Relaxed structures from a DFT study of the aqueous cleavage of the Si-Si bond of Si(OSiH3)2(SiH3)-SiH3 (a cluster model of silicon under its native oxide) by OH⁻; 3 further explicit waters

They can include metastable forms and fragments. Learned potentials proposed many of the starting structures.

The reactants' complex (19 H, 6 O and 5 Si atoms, charge -1, singlet), relaxed in B3LYP-D4 in a continuum of water:
30
pbc="F F F"
Si 0.24 2.936 0.026
O 0.57 1.429 0.631
Si -0.014 0.252 1.634
Si 1.81 -0.503 2.915
O -0.593 -0.967 0.678
Si -0.284 -2.518 0.186
Si -1.836 1.064 2.881
O 0.094 0.067 -3.171
O -1.981 0.422 -1.615
O 2.079 -0.104 -1.479
O -0.091 -2.269 -4.311
H 1.214 3.896 0.594
H -1.135 3.328 0.416
H 0.372 2.898 -1.446
H 1.442 -1.713 3.696
H 2.968 -0.823 2.04
H 2.206 0.574 3.862
H -0.354 -2.573 -1.288
H -1.307 -3.414 0.772
H 1.063 -2.92 0.658
H -1.471 2.323 3.582
H -3.003 1.323 1.997
H -2.218 0.045 3.894
H 0.226 0.786 -3.806
H -1.699 -0.016 -0.796
H -1.184 0.314 -2.234
H 1.32 -0.022 -2.15
H 1.773 0.415 -0.719
H -0.017 -1.349 -3.879
H -0.189 -2.88 -3.567

The products' complex (19 H, 6 O and 5 Si atoms, charge -1, singlet), relaxed in B3LYP-D4 in a continuum of water:
30
pbc="F F F"
Si -1.733 2.454 -0.982
O -1.271 0.879 -1.039
Si -0.789 -0.417 -0.128
Si -2.717 -1.655 0.385
O -0.224 0.253 1.278
Si 0.012 0.122 2.893
Si 2.196 2.329 0.384
O 0.317 -1.277 -0.879
O 2.633 -1.769 0.359
O 1.41 -0.354 -3.124
O -0.205 -3.792 -1.566
H -2.996 2.609 -1.744
H -0.688 3.305 -1.6
H -1.951 2.891 0.42
H -3.357 -2.195 -0.847
H -2.415 -2.812 1.273
H -3.735 -0.818 1.082
H 1.261 -0.626 3.178
H -1.131 -0.592 3.518
H 0.116 1.483 3.469
H 2.676 1.338 1.377
H 3.293 3.289 0.096
H 1.813 1.645 -0.871
H -0.858 -3.742 -2.279
H 1.76 -1.561 -0.08
H 2.774 -1.039 0.979
H 0.992 -0.678 -2.275
H 1.037 3.073 0.931
H -0.026 -2.839 -1.32
H 1.805 0.497 -2.886

An intermediate (19 H, 6 O and 5 Si atoms, charge -1, singlet), relaxed in B3LYP-D4 in a continuum of water:
30
pbc="F F F"
Si 3.2 0.143 -0.856
O 1.734 0.587 -0.294
Si 0.395 -0.372 0.554
Si -0.177 -1.527 -1.418
O -0.956 -1.254 1.346
Si -2.056 -1.016 2.517
Si 1.829 -1.351 2.153
O -1.969 1.682 -2.747
O -0.349 1.12 0.942
O -2.749 1.81 -0.139
O 0.668 2.435 -2.132
H 4.3 0.742 -0.053
H 3.366 -1.338 -0.821
H 3.37 0.589 -2.264
H 0.669 -1.228 -2.613
H -0.102 -3.006 -1.219
H -1.588 -1.246 -1.822
H -3.252 -0.276 2.023
H -2.528 -2.334 3.023
H -1.514 -0.253 3.676
H 1.324 -1.075 3.531
H 1.843 -2.838 2.015
H 3.26 -0.92 2.137
H -2.029 0.761 -3.04
H 0.204 1.875 0.694
H -1.91 1.524 0.302
H -2.333 1.678 -1.825
H -3.423 1.187 0.175
H -0.238 2.127 -2.356
H 1.01 1.778 -1.488

An intermediate (19 H, 6 O and 5 Si atoms, charge -1, singlet), relaxed in B3LYP-D4 in a continuum of water:
30
pbc="F F F"
Si -0.584 -1.229 -2.138
O -0.444 -1.546 -0.53
Si 0.145 -1.211 0.957
Si 1.124 -3.14 1.834
O -1.108 -0.74 1.893
Si -1.839 0.376 2.855
Si -2.559 1.916 -0.683
O 1.287 -0.038 0.884
O 2.034 2.116 -2.252
O 0.637 2.377 0.165
O 3.035 -0.258 -1.26
H -0.359 0.207 -2.418
H -1.939 -1.626 -2.582
H 0.422 -2.035 -2.873
H 2.267 -3.574 0.989
H 1.623 -2.896 3.214
H 0.13 -4.245 1.883
H -1.026 1.612 2.932
H -3.186 0.681 2.324
H -1.973 -0.204 4.215
H -3 0.455 -0.741
H -3.859 2.47 -0.095
H -2.88 2.244 -2.145
H 2.44 1.257 -1.979
H 1.019 0.914 0.649
H 1.379 1.874 -2.925
H -0.346 2.308 -0.049
H 1.083 2.392 -0.715
H 3.963 -0.217 -0.984
H 2.514 -0.24 -0.425
